Relaxed surfaces of Sn3Se4S (C2/m)

Miller indices refer to the conventional cell with roughly a = 21.3 Å, b = 3.9 Å, c = 13.3 Å, beta = 109.5°. A slab's termination, or an adsorbate's site, needn't be the most stable one. Unless it was free, the lattice is the bulk crystal's, which may come from another functional.

A (100) slab (4 S, 16 Se and 12 Sn atoms), relaxed in r2SCAN+rVV10 with the first 16 atoms held:
32
Lattice="3.8679 0 0 0 13.3236 0 0 0 32.4711" pbc="T T F"
Se 1.934 1.197 12.045
Se 1.934 7.705 12.028
Se 0 11.026 12.051
S 0 4.483 12.2
Sn 0 0 13.635
Sn 1.934 3.469 13.602
Sn 0 6.662 13.635
Sn 1.934 9.854 13.668
S 0 8.841 15.069
Se 0 2.298 15.218
Se 1.934 5.618 15.241
Se 1.934 12.127 15.225
Sn 1.934 1.127 17.23
Se 1.934 3.538 18.589
Se 0 0.036 18.771
Sn 0 2.447 20.129
Sn 0 10.958 7.065
Se 0 13.297 8.52
Se 1.934 9.866 8.617
Sn 1.934 12.202 10.057
Se 1.934 1.239 22.039
Se 0 4.709 22.063
Se 0 11.202 22.068
S 1.934 7.957 22.286
Sn 1.934 10.146 23.647
Sn 0 0.08 23.683
Sn 1.934 3.534 23.663
Sn 0 6.915 23.725
S 1.934 12.367 25.063
Se 0 2.383 25.18
Se 1.934 5.703 25.247
Se 0 9.11 25.273

A (001) slab (2 S, 8 Se and 6 Sn atoms), relaxed in r2SCAN+rVV10 with the first 6 atoms held:
16
Lattice="3.8679 0 0 -1.934 10.7041 0 0 0 25.239" pbc="T T F"
Se 1.934 1.099 10.48
Se 0 4.853 10.502
Se 1.934 8.444 10.458
Sn 0 9.577 12.102
S 1.934 10.559 13.526
Se 0 7.314 13.58
Se 1.934 5.909 7.3
Se 0 9.635 7.287
Se 0 2.434 7.447
Sn 0 0.074 8.771
Sn 0 7.095 8.779
Sn 1.934 3.711 8.962
Sn 1.934 8.474 15.087
Se 0 9.644 16.593
S 1.934 6.467 16.7
Sn 0 7.416 18.161

A (310) slab (8 S, 32 Se and 24 Sn atoms), relaxed in r2SCAN+rVV10:
64
Lattice="12.1754 0 0 -3.9109 12.7367 0 0 0 29.2941" pbc="T T F"
Se 0.929 6.56 7.637
Se 4.139 1.48 8.345
Sn 2.547 4.681 8.617
Se 7.937 2.811 8.804
Se 0.617 2.573 8.883
S -1.761 8.721 9.092
Sn 9.771 0.928 9.268
Sn 6.231 1.253 9.765
Sn -0.17 6.996 9.828
Sn 2.244 0.724 9.997
Se 3.832 11.9 10.066
Se 8.555 11.665 10.441
Se 10.264 5.178 10.536
Se 0.099 11.506 10.674
S 1.84 5.379 10.99
Sn -1.873 9.74 11.289
Sn 0.126 3.635 11.366
Se 10.361 1.773 12
Se 0.067 8.097 12.238
Se 2.147 1.897 12.342
Se 5.916 1.873 12.26
S 8.5 8.12 12.259
Sn 4.069 12.68 12.757
Sn 0.086 0.009 13.04
Sn -1.9 6.369 13.03
Sn 0.295 12.674 13.096
Se 2.216 10.936 13.749
Se 6.418 10.88 13.674
S -0.142 4.595 13.797
Se 8.289 4.693 13.785
Se -1.814 10.937 13.884
Sn 8.339 9.128 14.591
Sn 10.257 3.043 14.703
Se 8.236 1.234 15.41
Se 4.205 1.234 15.545
Se -1.867 7.478 15.509
S 6.563 7.576 15.497
Se 0.003 1.291 15.62
Sn 2.216 12.234 16.198
Sn 8.321 5.802 16.264
Sn 6.335 12.161 16.254
Sn -1.559 12.227 16.537
S 10.096 4.05 17.035
Se 0.505 10.298 17.034
Se 4.275 10.273 16.952
Se 6.354 4.073 17.056
Se 8.235 10.398 17.294
Sn 6.295 8.536 17.928
Sn 8.294 2.43 18.005
S 4.581 6.792 18.305
Se 6.322 0.664 18.62
Se 8.333 6.992 18.758
Se 10.042 0.506 18.853
Se 2.589 0.271 19.228
Sn 4.177 11.446 19.297
Sn 6.591 5.175 19.466
Sn 0.19 10.918 19.529
Sn -3.35 11.243 20.026
S 8.183 3.45 20.202
Se 5.804 9.598 20.411
Se -1.515 9.36 20.49
Sn 3.874 7.49 20.678
Se 2.282 10.691 20.949
Se 5.492 5.611 21.657

A (310) slab (12 S, 48 Se and 36 Sn atoms), relaxed in r2SCAN+rVV10:
96
Lattice="12.1754 0 0 -3.9109 12.7367 0 0 0 36.0003" pbc="T T F"
Se 0.803 6.61 7.624
Se 4.139 1.634 8.379
Sn 2.475 4.743 8.555
Se 7.959 2.884 8.809
Se 0.594 2.599 8.889
Sn 9.757 0.968 9.22
S -1.885 8.735 9.156
Sn 6.245 1.32 9.754
Sn -0.236 7.041 9.838
Sn 2.249 0.78 9.995
Se 3.807 11.945 9.999
Se 8.507 11.731 10.499
Se 10.254 5.194 10.589
Se 0.083 11.556 10.61
S 1.852 5.428 10.952
Sn -1.881 9.795 11.337
Sn 0.164 3.681 11.394
Se 10.41 1.793 12.026
Se 0.073 8.126 12.234
Se 5.964 1.934 12.251
Se 2.106 1.885 12.378
S 8.478 8.137 12.35
Sn 4.08 12.722 12.721
Sn 0.083 0.029 13.02
Sn -1.89 6.401 13.066
Sn 0.369 12.712 13.078
Se 2.261 10.921 13.721
S -0.119 4.645 13.825
Se 6.481 10.939 13.775
Se -1.854 10.991 13.845
Se 8.322 4.695 13.85
Sn 10.277 3.063 14.715
Sn 8.361 9.131 14.684
Se 0.072 1.316 15.448
Se 4.381 1.228 15.537
Se 8.349 1.244 15.465
Se -1.818 7.496 15.535
S 6.579 7.531 15.629
Sn 2.272 12.023 16.216
Sn 8.392 5.809 16.346
Sn 6.428 12.171 16.326
Sn -1.481 12.344 16.445
S 10.183 4.076 17.081
Se 0.308 10.352 17.082
Se 8.454 10.379 17.148
Se 6.438 4.111 17.172
Se 4.558 10.277 17.177
Sn 8.396 2.459 18.001
Sn 6.515 8.58 17.999
Se 10.352 0.762 18.823
Se 8.473 6.928 18.829
Se 2.427 0.687 18.918
Se 6.456 0.66 18.852
S 4.727 6.963 18.919
Sn 0.305 11.432 19.556
Sn 6.519 5.23 19.654
Sn 4.571 11.604 19.674
Sn -3.448 11.752 19.785
S 8.331 3.508 20.372
Se 4.553 3.542 20.465
Se -1.646 9.811 20.464
Se 6.562 9.795 20.535
Se 2.663 9.722 20.553
Sn 6.549 1.908 21.316
Sn 4.633 7.976 21.285
Se 4.589 0.048 22.155
Se 8.43 0.099 22.226
Se 6.588 6.344 22.15
S 2.853 6.394 22.175
Se 0.474 0.118 22.279
Sn 4.625 4.638 22.934
Sn -1.545 11.064 22.923
Sn 2.652 11.01 22.98
Sn 6.92 11.054 23.279
S 6.432 2.902 23.65
Se 0.629 9.154 23.622
Se 8.947 9.105 23.749
Se 2.662 2.913 23.766
Se 4.5 9.246 23.975
Sn 2.571 7.358 24.606
Sn 4.616 1.244 24.664
S 0.883 5.611 25.049
Se 4.657 5.845 25.411
Se -1.259 12.219 25.39
Se 2.492 12.045 25.501
Sn 0.486 10.259 26.006
Se 7.192 11.831 26.001
Sn 2.971 3.997 26.162
Sn 8.665 9.719 26.247
S 4.62 2.304 26.844
Sn 5.153 10.071 26.781
Se 2.141 8.439 27.111
Se 6.951 8.155 27.192
Sn 0.259 6.296 27.445
Se -1.404 9.405 27.621
Se 1.931 4.428 28.376

A (112) slab (12 S, 48 Se and 36 Sn atoms), relaxed in r2SCAN+rVV10:
96
Lattice="10.8774 0 0 -3.0022 15.1112 0 0 0 33.4013" pbc="T T F"
Se 3.337 14.316 7.06
Sn 4.283 0.831 7.583
Se 1.214 2.36 8.042
Se -0.763 13.961 7.994
Se 0.251 9.649 8.163
Sn -2.032 10.982 8.515
S 1.313 6.188 8.809
Sn 0.225 0.14 9.074
Sn 0.12 4.202 9.345
Se 8.662 5.35 9.319
Sn -0.672 7.621 9.313
Se 6.42 13.034 9.335
Se 8.78 1.515 9.368
S 7.771 8.718 9.515
Sn 4.072 14.469 9.47
Se 5.09 0.995 10.225
Se 2.703 12.26 10.235
Sn 0.537 13.915 10.808
Se -1.466 11.496 11.269
Se 0.865 0.19 11.624
S 0.136 3.82 11.795
Se -0.406 7.686 11.899
Sn 8.108 9.133 11.945
Sn 7.217 12.964 11.957
Sn 9.479 1.724 12.052
Sn 8.943 5.453 12.13
Se 5.84 10.649 12.436
Se 7.356 3.303 12.484
Se 5.013 14.567 12.514
S 6.844 6.926 12.562
Sn 3.204 12.302 12.859
Se 1.769 10.09 13.391
Se 1.255 14.008 13.55
Sn -0.257 11.848 14.141
S 10.065 1.762 14.634
Se 8.76 9.358 14.613
Se 7.91 13.211 14.641
Se 9.582 5.507 14.743
Sn 7.339 6.996 15.081
Sn 6.513 10.871 15.132
Sn 8.057 3.312 15.154
Sn 5.737 14.766 15.216
Se 6.525 1.137 15.618
Se 5.12 8.526 15.583
Se 4.272 12.44 15.649
S 6.011 4.852 15.659
Sn 2.43 10.056 16.026
Se 0.973 7.854 16.604
Se 0.462 11.785 16.797
Sn -0.996 9.582 17.376
S 6.301 14.787 17.743
Se 8.789 3.39 17.784
Se 8.04 7.199 17.753
Se 7.192 11.113 17.818
Sn 7.257 1.216 18.247
Sn 6.575 4.873 18.185
Sn 5.799 8.768 18.27
Sn 4.973 12.643 18.321
Se 2.73 14.132 18.658
S 5.249 2.765 18.767
Se 4.402 6.427 18.76
Se 3.552 10.281 18.788
Sn 1.692 7.791 19.26
Se 0.179 5.631 19.851
Se -0.334 9.549 20.01
Sn 9.108 7.337 20.542
S 5.468 12.713 20.84
Se 7.958 1.224 20.917
Se 7.299 5.071 20.887
Se 6.472 8.99 20.966
Sn 5.835 2.803 21.35
Sn 3.369 14.186 21.272
Sn 5.095 6.674 21.444
Sn 4.204 10.506 21.456
Se 1.841 11.952 21.503
S 4.301 0.708 21.607
Se 3.571 4.337 21.777
Se 2.9 8.143 22.132
Sn 0.898 5.724 22.594
Se -0.653 3.533 23.176
Se -1.268 7.379 23.166
Sn 8.239 5.17 23.931
S 4.541 10.921 23.886
Se 6.534 3.012 24.034
Sn 4.316 0.326 24.056
Se 5.891 6.605 24.066
Sn 2.107 12.018 24.088
Se 3.649 14.288 24.082
Sn 4.211 4.388 24.327
S 0.122 13.451 24.592
Sn 3.467 8.656 24.886
Se 1.184 9.99 25.238
Se 3.223 2.168 25.36
Se 2.197 5.677 25.407
Sn 0.153 3.696 25.818
Se 8.975 5.323 26.341

A (310) slab (8 S, 32 Se and 24 Sn atoms), relaxed in r2SCAN+rVV10:
64
Lattice="12.1754 0 0 -3.9109 12.7367 0 0 0 27.7255" pbc="T T F"
Sn -0.355 10.086 7.143
Se 1.563 8.343 7.642
Se 4.083 2.049 7.855
Se 8.142 2.896 8.048
Se 0.354 2.371 8.063
Sn 9.799 0.837 8.439
S -1.967 8.572 8.437
Sn 6.277 1.506 9.014
Sn 2.157 0.839 9.167
Se 3.525 11.952 9.16
Sn 0.228 7.039 9.316
Se -0.092 11.515 9.588
Se 10.38 5.343 9.654
Se 8.397 11.61 9.802
S 1.867 5.345 9.98
Sn 0.145 3.67 10.433
Sn -1.962 9.79 10.597
Se 10.347 1.766 11.203
Se 1.967 1.924 11.548
Se 6.137 1.988 11.56
S 8.472 8.124 11.551
Se 0.017 8.221 11.644
Sn 3.989 12.581 11.833
Sn 0.019 0.032 12.208
Sn -1.883 6.378 12.248
Sn 4.24 0.13 12.361
Se 8.291 4.719 12.938
Se 2.127 10.897 12.897
S -0.171 4.588 12.961
Se 6.475 10.908 13.077
Se -1.938 11.036 13.107
Sn 10.202 3.047 13.826
Sn 8.394 9.124 13.9
Se 8.359 1.134 14.619
Se -0.054 1.263 14.649
Se 4.294 1.273 14.828
Se -1.87 7.451 14.787
S 6.592 7.583 14.764
Sn 2.181 12.041 15.364
Sn 8.304 5.793 15.478
Sn 6.402 12.139 15.517
Sn -1.479 12.327 15.893
Se 6.405 3.95 16.082
S 10.125 4.047 16.174
Se 0.285 10.182 16.166
Se 4.454 10.247 16.178
Se 8.25 10.405 16.523
Sn 8.383 2.381 17.128
Sn 6.277 8.501 17.293
S 4.554 6.826 17.746
Se 10.2 0.561 17.923
Se 6.513 0.655 18.138
Se 8.217 6.828 18.071
Sn 6.193 5.132 18.409
Se 2.896 0.219 18.565
Sn 4.264 11.331 18.559
Sn 0.144 10.664 18.711
S 8.388 3.599 19.288
Sn -3.378 11.333 19.287
Se -1.721 9.275 19.677
Se 6.067 9.799 19.663
Se 2.338 10.122 19.87
Se 4.858 3.828 20.083
Sn 6.776 2.085 20.583

A (310) slab (12 S, 48 Se and 36 Sn atoms), relaxed in r2SCAN+rVV10:
96
Lattice="12.1754 0 0 -3.9109 12.7367 0 0 0 34.4317" pbc="T T F"
Sn -0.644 9.968 7.025
Se 1.324 8.252 7.473
Se 4.083 2.103 7.907
Se 8.143 2.883 7.991
Se 0.326 2.354 8.061
Sn 9.801 0.827 8.409
S -2.182 8.488 8.428
Sn 6.288 1.537 9.029
Sn 2.139 0.831 9.141
Se 3.507 11.966 9.237
Sn 0.131 6.99 9.273
Se -0.196 11.45 9.405
Se 10.316 5.299 9.695
Se 8.298 11.618 9.8
S 1.818 5.345 9.942
Sn 0.132 3.653 10.459
Sn -2.073 9.774 10.53
Se 10.347 1.78 11.225
Se 1.972 1.884 11.533
Se 6.207 2.06 11.567
S 8.396 8.086 11.601
Se -0.038 8.241 11.555
Sn 4.064 12.661 11.853
Sn 0.008 0.009 12.206
Sn 4.347 0.115 12.258
Sn -1.905 6.392 12.266
Se 2.266 10.899 12.944
S -0.164 4.624 12.98
Se 8.291 4.715 13.045
Se -1.931 10.999 13.013
Se 6.431 10.915 13.096
Sn 10.242 3.061 13.872
Sn 8.362 9.15 13.91
Se 0.006 1.276 14.648
Se 8.361 1.187 14.695
Se 4.39 1.257 14.749
Se -1.845 7.501 14.755
S 6.563 7.546 14.879
Sn 2.234 12.004 15.377
Sn 6.417 12.166 15.541
Sn 8.379 5.815 15.557
Sn -1.476 12.369 15.655
S 10.169 4.059 16.264
Se 0.28 10.349 16.274
Se 6.429 4.117 16.376
Se 4.573 10.317 16.442
Se 8.413 10.412 16.369
Sn 8.379 2.46 17.185
Sn 6.531 8.579 17.246
Se 10.337 0.722 17.99
Se 6.497 0.627 18.063
Se 8.481 6.922 18.056
Se 2.454 0.69 18.158
S 4.741 6.98 18.167
Sn 0.3 11.406 18.777
Sn 6.531 5.224 18.875
Sn 4.583 11.61 18.891
Sn -3.41 11.771 19.054
S 8.348 3.492 19.553
Se 4.58 3.538 19.677
Se -1.655 9.782 19.683
Se 6.55 9.852 19.737
Se 2.729 9.763 19.784
Sn 6.548 1.888 20.522
Sn 4.669 7.977 20.56
Se 8.479 0.124 21.335
Se 4.666 0.039 21.419
Se 6.62 6.323 21.387
Se 0.469 0.14 21.488
S 2.899 6.415 21.452
Sn 4.639 4.647 22.165
Sn -1.612 10.924 22.173
Sn 2.727 11.03 22.226
Sn 6.936 11.115 22.579
S 6.515 2.953 22.831
Se 2.773 2.798 22.877
Se 8.703 8.978 22.865
Se 0.763 9.155 22.899
Se 4.564 9.258 23.207
Sn 4.807 1.265 23.902
Sn 2.603 7.385 23.973
S 0.917 5.694 24.49
Se 2.701 12.157 24.632
Se 4.594 5.739 24.737
Se -0.98 12.326 25.027
Sn 2.604 4.048 25.159
Se 7.492 11.809 25.195
Sn 0.596 10.207 25.29
Sn 8.622 9.502 25.402
S 4.917 2.551 26.003
Sn 5.11 10.211 26.023
Se 6.767 8.156 26.44
Se 2.409 8.684 26.371
Se -1.348 8.936 26.525
Se 1.411 2.787 26.959
Sn 3.379 1.071 27.407

A (10-1) slab (4 S, 16 Se and 12 Sn atoms), relaxed in r2SCAN+rVV10 with the first 15 atoms held:
32
Lattice="3.8679 0 0 0 21.1035 0 0 0 28.5457" pbc="T T F"
Se 0 16.203 11.74
Sn 1.934 17.996 12.333
S 1.934 9.818 12.706
Se 0 20.262 12.863
Sn 0 11.454 13.265
Sn 1.934 1.047 13.51
Se 1.934 13.343 13.912
S 0 2.684 14.07
Sn 0 15.609 14.443
Se 1.934 17.402 15.036
Se 0 10.631 15.894
Se 1.934 0.108 16.045
Sn 0 1.95 16.573
Sn 1.934 12.501 16.573
Se 1.934 3.791 17.101
Sn 0 9.487 7.125
S 1.934 11.131 7.714
Se 1.934 19.728 9.235
Se 0 8.667 9.722
Sn 1.934 10.509 10.209
Sn 0 0.012 10.356
Se 0 12.343 10.715
Se 1.934 1.905 10.879
Se 0 14.27 17.125
Se 1.934 7.878 17.787
Sn 0 9.715 18.554
S 0 1.244 19.022
Se 1.934 11.561 19.089
Sn 1.934 2.901 19.658
Sn 1.934 7.002 20.25
Se 0 5.196 20.491
Se 0 8.808 21.07

A (20-1) slab (4 S, 16 Se and 12 Sn atoms), relaxed in r2SCAN+rVV10 with the first 14 atoms held:
32
Lattice="3.8679 0 0 1.934 14.0307 0 0 0 31.4599" pbc="T T F"
Se 3.868 8.8 11.741
Sn 1.934 6.824 12.023
S 3.868 5.112 12.267
Se 1.934 11.233 14.25
Sn 3.868 9.258 14.494
Se 1.934 7.283 14.739
S 3.868 13.405 16.721
Sn 1.934 11.693 16.966
Se 3.868 9.716 17.247
Sn 1.934 7.456 17.803
Se 3.868 5.59 18.089
Se 3.868 1.737 18.919
Sn 3.868 13.888 19.285
Se 1.934 12.007 19.651
S 3.868 4.11 7.188
Se 3.868 0.237 7.303
Sn 1.934 2.361 7.474
Sn 3.868 12.584 8.292
Se 1.934 10.688 8.354
Se 1.934 6.495 9.357
Sn 3.868 4.614 9.715
Se 1.934 2.738 10.119
Se 3.868 13.104 10.871
Sn 1.934 11.16 11.133
Se 1.934 8.224 20.42
Sn 3.868 6.356 20.788
Se 1.934 3.958 21.254
Sn 3.868 1.999 21.623
S 1.934 0.298 21.86
Sn 1.934 4.387 23.866
Se 3.868 2.468 24.314
Se 3.868 6.121 24.277

A (112) slab (8 S, 32 Se and 24 Sn atoms), relaxed in r2SCAN+rVV10 with the first 23 atoms held:
64
Lattice="10.8774 0 0 -3.0022 15.1112 0 0 0 26.5617" pbc="T T F"
Sn -0.077 6.014 10.956
Se 8.573 7.466 11.444
S 8.018 11.187 11.449
Se 7.137 14.9 11.377
Se 9.341 3.701 11.457
Sn 7.516 1.316 11.829
Se 3.099 14.194 12.391
Se 5.464 3.034 12.532
Sn 4.049 0.801 13.095
Se 1.426 2.328 13.547
S 0.545 6.041 13.475
Se -0.01 9.762 13.479
Se -0.778 13.527 13.467
Sn 0 0 14.043
Sn -1.501 7.556 14.043
Sn 8.64 11.214 13.967
Sn -0.765 3.897 14.12
Se 6.45 12.783 14.54
Se 8.653 1.584 14.62
Se 7.885 5.349 14.607
S 7.33 9.07 14.612
Sn 3.826 14.311 14.992
Se 2.412 12.077 15.555
Se 0.85 13.819 6.492
Se 2.542 6.462 6.74
S 1.76 10.17 7.043
Se 3.892 2.741 7.295
Se 0.315 2.056 7.591
Sn 2.435 0.444 7.785
Sn 1.729 4.313 7.88
Sn 0.04 11.769 7.911
Sn 0.838 8.091 7.955
Se -0.684 5.854 8.27
Se -1.528 9.59 8.275
S -2.073 13.354 8.379
Sn 8.158 3.656 8.756
Se 6.793 1.293 9.227
Se 6.098 5.137 9.324
Sn 4.817 2.975 9.857
Se 3.163 0.495 10.309
Se 2.332 4.571 10.409
Se 0.703 11.898 10.445
S 1.281 8.153 10.451
Sn 0.776 2.132 10.84
Sn -1.604 13.35 10.822
Sn -0.827 9.67 10.886
Se 4.665 0.822 15.726
Sn 0.172 13.738 16.243
S -0.242 3.995 16.616
Se -0.672 7.65 16.63
Se 0.708 0.006 16.803
Se -1.374 11.355 16.799
Sn 8.542 5.596 17.113
Sn 7.888 9.166 17.069
Sn 7.05 12.953 17.097
Sn 9.144 1.999 17.414
Sn 3.192 12.293 18.007
S 6.937 7.218 18.1
Se 6.073 10.824 18.142
Se 4.923 14.272 18.105
Se 7.347 3.704 18.293
Se 1.056 13.714 18.842
Se 2.395 10.204 19.178
Sn 0.013 11.29 19.421

A (113) slab (8 S, 32 Se and 24 Sn atoms), relaxed in r2SCAN+rVV10 with the first 25 atoms held:
64
Lattice="10.8774 0 0 -2.3145 17.516 0 0 0 26.4552" pbc="T T F"
S 7.33 8.818 11.128
Se -1.577 17.243 11.592
Se 6.45 12.483 11.728
Sn 7.875 14.863 11.66
S -0.142 3.391 12.192
Sn 9.425 1.166 12.439
Sn 3.826 13.904 12.448
Se 5.651 16.317 12.513
Se 2.412 11.606 12.598
Se -0.698 7.05 12.868
Sn 8.689 4.778 13.024
Se 7.197 2.506 13.181
Se 9.412 10.755 13.536
Se 1.774 15.467 13.45
Sn 7.953 8.391 13.61
Sn 0.359 13.168 13.6
S 6.642 6.165 13.857
Se 8.613 14.589 14.321
Sn 7.187 12.209 14.389
Se 5.762 9.83 14.457
S 10.047 0.738 14.921
Sn 3.138 11.251 15.177
Se 4.963 13.664 15.242
Sn 6.422 16.028 15.168
Se 1.724 8.952 15.327
Se 3.897 17.129 7.279
Sn 4.103 1.02 8.123
Se 0.013 16.38 8.221
Se 0.818 2.363 8.28
Se 7.108 15.375 9.04
Sn 0.082 0.034 9.099
S 0.185 5.941 9.157
Se -0.384 9.562 9.55
Sn 4.593 16.664 9.672
Sn 10.079 3.801 9.77
Se 8.555 1.447 9.869
Se 3.187 14.329 9.875
Sn 9.445 7.37 10.375
Se 7.811 5.19 10.48
Se -0.781 13.568 10.738
Sn 1.047 15.737 10.738
Se 4.732 0.515 10.759
Sn 8.788 10.993 10.927
Se 9.496 4.419 15.614
Sn 8.003 2.132 15.777
Se 4.151 17.376 15.793
Se 8.804 8.111 16.246
Se 1.064 12.741 16.172
Sn 7.242 5.776 16.255
Sn -0.296 10.425 16.506
S 6.074 3.575 16.665
Sn 6.481 9.473 16.982
Se 8.062 11.743 17.096
S 7.016 15.645 17.575
Se 5.63 7.133 17.758
Sn 5.694 13.342 17.835
Sn 2.44 8.522 17.974
Se 4.412 10.634 18.115
Se 8.861 1.625 18.27
Sn 4.838 16.981 18.298
Se 0.456 10.002 18.897
Se 3.934 14.715 19.155
Sn 6.736 3.029 19.26
S 5.559 0.847 19.493

A (11-2) slab (8 S, 32 Se and 24 Sn atoms), relaxed in r2SCAN+rVV10:
64
Lattice="10.8774 0 0 5.1244 14.2921 0 0 0 26.6141" pbc="T T F"
Se 7.508 7.127 6.688
Se 15.242 13.992 6.725
Se 7.773 3.069 7.138
S 5.763 10.444 7.078
Sn 3.609 1.031 7.231
Sn 9.923 1.818 8.125
Se 4.148 3.54 8.155
Se 5.745 0.013 8.304
Se 11.048 4.185 8.295
Sn 8.666 5.456 8.298
Sn 7.341 9.037 8.443
Sn 5.896 12.506 8.366
Se 1.662 0.612 9.317
Sn 6.255 2.327 9.285
Se 8.272 11.29 9.499
S 9.425 7.672 9.597
Se 8.833 1.193 10.397
Sn 2.687 3.087 10.425
Se 7.176 4.913 10.439
Se 5.874 8.438 10.526
S 4.659 12.076 10.539
Se 4.85 1.842 11.562
Sn 9.665 3.753 11.572
Se 3.238 5.477 11.627
Sn 6.689 10.794 11.643
Sn 8.126 7.319 11.692
Sn 5.328 14.287 11.683
Sn 5.447 4.192 12.687
Se 1.018 2.347 12.829
S 8.643 9.568 12.823
Se 7.471 13.096 12.804
Se 10.211 6.248 13.012
Se 8.106 2.835 13.602
Se 6.421 6.736 13.785
Se 5.092 10.28 13.81
S 14.797 13.808 13.791
Sn 1.991 4.892 13.927
Sn 10.19 1.765 14.922
Sn 7.235 9.089 14.931
Se 4.201 3.607 14.987
Sn 8.651 5.331 15.042
Sn 5.874 12.582 14.971
Se 13.466 7.242 15.052
Se 1.565 0.646 16.088
S 7.904 11.3 16.075
Se 11.14 4.171 16.175
Sn 4.752 5.997 16.189
Se 9.483 7.891 16.217
S 8.892 1.412 17.017
Se 15.168 12.086 17.115
Sn 12.061 6.756 17.329
Se 5.777 8.472 17.297
Sn 0.098 0.047 18.171
Sn 6.667 10.87 18.248
Sn 9.65 3.628 18.316
Se 7.269 4.899 18.319
Se 12.571 9.071 18.31
Se 3.291 5.544 18.459
Sn 8.393 7.266 18.489
Sn 3.83 8.053 19.383
Se 10.543 6.015 19.476
S 6.8 12.932 19.536
Se 10.808 1.957 19.926
Se 8.198 9.384 19.889

A (313) slab (10 S, 40 Se and 30 Sn atoms), relaxed in r2SCAN+rVV10 with the first 30 atoms held:
80
Lattice="12.1754 0 0 1.6186 17.5939 0 0 0 26.1169" pbc="T T F"
Se 5.673 2.84 10.916
Se 9.752 2.801 10.893
Se 1.798 2.755 10.972
Sn 11.63 4.73 11.13
Sn 3.686 4.763 11.294
Sn 7.918 4.796 11.458
Se 5.574 6.771 11.616
Se 1.699 6.686 11.672
Se 9.796 6.725 11.695
Sn 3.617 8.672 11.995
S 5.402 10.551 12.112
Se 1.627 10.482 12.26
Sn 3.574 12.369 12.508
Se 5.521 14.256 12.755
S 1.746 14.187 12.903
Sn 3.531 16.066 13.021
Se 7.909 0.42 13.321
Se 3.83 0.458 13.343
Se 12.13 0.373 13.399
Sn 9.787 2.349 13.558
Sn 1.843 2.381 13.721
Sn 6.075 2.414 13.885
Se 3.731 4.389 14.043
Se 7.953 4.343 14.122
Se 12.032 4.304 14.099
Sn 1.774 6.29 14.422
S 3.559 8.17 14.54
Se 11.96 8.101 14.688
Sn 1.731 9.988 14.935
Se 3.678 11.875 15.183
Sn 7.316 13.541 7.017
S 8.864 15.5 7.008
Se 7.077 1.609 7.105
Se 5.275 15.336 7.444
Sn 7.282 17.132 7.837
Sn 0.916 7.402 7.922
S 3.728 1.332 8.14
Se 7.315 5.363 8.138
Sn 5.568 3.274 8.318
Se 11.28 5.382 8.411
Se 3.656 5.181 8.552
Se 7.485 9.034 8.827
Se 11.493 9.18 8.932
Sn 5.618 7.141 9.027
Sn 9.66 7.384 9.145
Se 3.561 8.829 9.169
Sn 5.588 10.991 9.587
S 7.255 13.014 9.668
Se 3.517 12.795 9.824
Sn 5.429 14.706 10.059
Se 7.335 16.685 10.427
S 3.565 16.503 10.502
Sn 3.669 0.828 10.597
S 12.066 11.887 15.141
Sn 1.716 13.686 15.449
Se 7.942 15.614 15.557
Se 11.845 15.647 15.605
Se 3.583 15.616 15.896
Sn 7.944 0.065 16.003
Sn 4.049 0.006 16.229
Sn 12.088 0.078 16.21
Se 9.958 1.763 16.481
Se 1.945 1.869 16.467
Se 6.035 1.866 16.533
S 1.679 5.95 16.931
Sn 11.925 4.184 17.022
Sn 11.955 7.855 17.267
Se 1.754 9.605 17.607
Sn 11.845 11.482 17.605
Se 10.291 6.086 17.895
S 10.357 9.66 17.99
Sn 7.876 15.131 18.078
Sn 11.8 15.295 18.182
Se 1.508 13.222 18.269
Se 6.325 13.192 18.486
Se 10.116 13.394 18.613
Sn 4.234 14.841 18.691
Se 9.703 16.945 18.716
Se 5.942 16.932 18.83
Se 13.582 17.052 18.798
